Computed properties of Sn2SbI (P3m1)

This crystal was modelled from Pb2AsI (P3m1; itself a randomly generated crystal) by replacing As by Sb, then replacing Pb by Sn.

Method
We optimised the atoms and lattice with plane-wave PBEsol in VASP, keeping the symmetry. For comparison we relaxed it with the machine-learned potential PET-OMat-S, SCAN (VASP) and PBEsol+D3(BJ) (GPAW).

Computing times, on virtual CPUs of a shared server
Method | k-points | One run
PBEsol (VASP) | 7×7×3 | not given
PBEsol+D3(BJ) (GPAW) | 7×7×3 | 52 s on 2 CPUs
SCAN (VASP) | 7×7×3 | not given
PET-OMat-S | n/a | under 1 s on 1 CPU
One run is the wall time to compute the 4-atom cell from scratch, at fixed geometry with those k-points, plus any analysis of its bands, orbitals and charges, which differs between methods.

The formation energy's elemental references include the I2 molecule.

Properties
Property | PBEsol | PET-OMat-S | SCAN | PBEsol+D3(BJ)
Formation energy (eV/atom) | −0.172 | −0.171 | −0.110 | n/a
Volume per atom (Å³) | 37.44 | 42.43 | 37.81 | 35.83
Highest TO phonon at Γ (cm⁻¹) | 137 | 135 | n/a | n/a

It has no band gap in PBEsol.

Stability
At 0 K, PET-OMat-S finds almost no stiffness against one strain.

Structure
The crystal is trigonal, P3m1 (No. 156), with a = 4.390 Å, c = 8.971 Å. Its sites are Sb 1b (1/3, 2/3, 0.447); I 1a (0, 0, 0.035); Sn 1c (2/3, 1/3, 0.248), 1a (0, 0, 0.619).